Relaxed structures: CdSe/CdSe0.6875Te0.3125 on CdSe0.6875Te0.3125(001)

Each layer is strained to the substrate's lattice, and an alloy is one quasirandom cell.

Bulk CdSe, strained in its (001) plane (CdSe), relaxed in r2SCAN+rVV10:
{"group": "I-4m2", "cell": {"a": 4.415, "c": 5.916}, "sites": [["Cd", "2d", 0, 0.5, 0.75], ["Se", "2b", 0, 0, 0.5]]}

A superlattice of the two layers (48 Cd, 42 Se and 6 Te atoms), relaxed in r2SCAN:
96
Lattice="8.8303 0 0 0 8.8303 0 0 0 36.4583" pbc="T T T"
Cd 4.399 4.428 0.735
Cd 0.001 8.827 0.706
Cd 4.415 8.817 0.688
Cd 0.017 4.418 0.754
Se 2.213 4.419 2.243
Se 6.618 4.418 2.206
Se 2.213 8.827 2.192
Se 6.617 8.826 2.186
Cd 2.211 2.194 3.697
Cd 6.619 2.202 3.686
Cd 2.209 6.636 3.705
Cd 6.621 6.627 3.693
Se 4.419 2.204 5.181
Se 8.827 2.204 5.173
Se 4.419 6.626 5.185
Se 8.827 6.626 5.181
Cd 4.416 0.001 6.672
Cd 8.829 0.002 6.668
Cd -0.001 4.413 6.662
Cd 4.415 4.414 6.666
Se 2.206 0.001 8.154
Se 6.624 0.001 8.154
Se 2.206 4.414 8.153
Se 6.624 4.414 8.153
Cd 2.208 2.207 9.645
Cd 6.623 2.206 9.642
Cd 2.206 6.623 9.642
Cd 6.624 6.624 9.639
Se 4.417 2.203 11.13
Se 8.828 2.202 11.13
Se 4.417 6.629 11.125
Se 8.828 6.628 11.129
Cd 8.829 0 12.629
Cd 4.426 4.418 12.607
Cd 8.82 4.415 12.609
Cd 4.417 8.829 12.628
Se 2.208 4.419 14.069
Se 6.622 4.419 14.109
Se 2.208 8.827 14.117
Se 6.622 8.828 14.125
Cd 2.223 2.231 15.57
Cd 6.607 2.213 15.601
Cd 2.206 6.599 15.585
Cd 6.626 6.618 15.617
Se 0.014 2.241 17.066
Se 4.401 2.237 17.09
Se 0.015 6.594 17.088
Se 4.401 6.59 17.082
Cd 0.079 0.012 18.508
Cd 4.333 8.825 18.522
Cd 0.003 4.407 18.618
Cd 4.415 4.418 18.632
Se 2.208 4.42 20.125
Se 6.624 4.42 20.131
Se 2.205 8.826 20.092
Te 6.623 8.825 20.122
Cd 2.211 2.194 21.596
Cd 2.217 6.636 21.613
Cd 6.617 2.293 21.721
Cd 6.611 6.536 21.738
Se 0.038 2.198 23.138
Se 4.374 2.198 23.152
Se 0.038 6.634 23.151
Se 4.375 6.634 23.191
Cd 0.097 4.413 24.601
Cd 4.317 4.398 24.64
Cd 0.004 0.003 24.663
Cd 4.408 0.02 24.702
Se 2.189 0.025 26.198
Se 6.638 0.032 26.19
Se 2.19 4.388 26.212
Te 6.639 4.391 26.213
Cd 2.204 6.62 27.653
Cd 2.121 2.208 27.751
Cd 6.625 6.728 27.766
Cd 6.716 2.111 27.867
Se 0.042 2.214 29.426
Te 4.38 2.207 29.423
Te 0.038 6.619 29.43
Te 4.377 6.614 29.427
Cd 0.111 0.093 31.021
Cd 0.005 4.327 31.073
Cd 4.296 8.828 31.125
Cd 4.418 4.406 31.169
Te 6.647 0.015 32.643
Se 2.185 4.396 32.634
Se 6.651 4.394 32.629
Se 2.173 0.015 32.697
Cd 2.188 6.6 34.145
Cd 2.205 2.227 34.182
Cd 6.643 6.528 34.22
Cd 6.624 2.297 34.26
Se 0.02 2.229 35.711
Se 4.394 2.229 35.701
Se 0.021 6.599 35.698
Se 4.396 6.6 35.654
